Relaxed crystal structures

RuAl2 (Fddd), relaxed in r2SCAN+rVV10:
{"group": "Fddd", "origin": 1, "cell": {"a": 7.962, "b": 4.699, "c": 8.77}, "sites": [["Ru", "8a", 0, 0, 0], ["Al", "16e", 0.3291, 0, 0]]}

RuAl2 (I4/mmm), relaxed in r2SCAN+rVV10:
{"group": "I4/mmm", "cell": {"a": 3.116, "c": 8.431}, "sites": [["Ru", "2a", 0, 0, 0], ["Al", "4e", 0, 0, 0.3408]]}

RuGa2 (I4/mmm), relaxed in r2SCAN+rVV10:
{"group": "I4/mmm", "cell": {"a": 3.174, "c": 8.244}, "sites": [["Ru", "2a", 0, 0, 0], ["Ga", "4e", 0, 0, 0.3365]]}

RuGaAl (I4mm), relaxed in r2SCAN+rVV10:
{"group": "I4mm", "cell": {"a": 3.144, "c": 8.299}, "sites": [["Ru", "2a", 0, 0, 0], ["Al", "2a", 0, 0, 0.3402], ["Ga", "2a", 0, 0, 0.6646]]}

RuGaAl (P4/mmm), relaxed in r2SCAN+rVV10:
{"group": "P4/mmm", "cell": {"a": 3.142, "c": 8.316}, "sites": [["Ru", "1a", 0, 0, 0], ["Ru", "1d", 0.5, 0.5, 0.5], ["Al", "2h", 0.5, 0.5, 0.1615], ["Ga", "2g", 0, 0, 0.3369]]}

Ru2GaAl3 (P4mm), relaxed in r2SCAN+rVV10:
{"group": "P4mm", "cell": {"a": 3.131, "c": 8.361}, "sites": [["Ru", "1a", 0, 0, 0], ["Ru", "1b", 0.5, 0.5, 0.5017], ["Al", "1b", 0.5, 0.5, 0.1616], ["Ga", "1a", 0, 0, 0.3369], ["Al", "1a", 0, 0, 0.6589], ["Al", "1b", 0.5, 0.5, 0.8406]]}

MgRuSi (I4mm), relaxed in r2SCAN:
{"group": "I4mm", "cell": {"a": 3.081, "c": 9.199}, "sites": [["Ru", "2a", 0, 0, 0], ["Si", "2a", 0, 0, 0.3846], ["Mg", "2a", 0, 0, 0.6909]]}

MgRuGe (I4mm), relaxed in r2SCAN+rVV10:
{"group": "I4mm", "cell": {"a": 3.16, "c": 9.03}, "sites": [["Ru", "2a", 0, 0, 0], ["Ge", "2a", 0, 0, 0.3708], ["Mg", "2a", 0, 0, 0.6825]]}

MgRuGe (I4mm), relaxed in r2SCAN:
{"group": "I4mm", "cell": {"a": 3.166, "c": 9.089}, "sites": [["Ru", "2a", 0, 0, 0], ["Ge", "2a", 0, 0, 0.3724], ["Mg", "2a", 0, 0, 0.683]]}

LaRu2Al2B (P4/mmm), relaxed in r2SCAN+rVV10:
{"group": "P4/mmm", "cell": {"a": 4.205, "c": 5.658}, "sites": [["La", "1a", 0, 0, 0], ["Ru", "2e", 0, 0.5, 0.5], ["Al", "2h", 0.5, 0.5, 0.2488], ["B", "1b", 0, 0, 0.5]]}

RuGaAl (P4/nmm), relaxed in r2SCAN+rVV10:
{"group": "P4/nmm", "origin": 2, "cell": {"a": 3.148, "c": 8.318}, "sites": [["Ru", "2c", 0.25, 0.25, 0.2472], ["Al", "2c", 0.25, 0.25, 0.9096], ["Ga", "2c", 0.25, 0.25, 0.5868]]}

NaRuP (P4/nmm), relaxed in r2SCAN+rVV10:
{"group": "P4/nmm", "origin": 2, "cell": {"a": 4.006, "c": 6.51}, "sites": [["Na", "2c", 0.25, 0.25, 0.3566], ["Ru", "2a", 0.75, 0.25, 0], ["P", "2c", 0.25, 0.25, 0.8175]]}
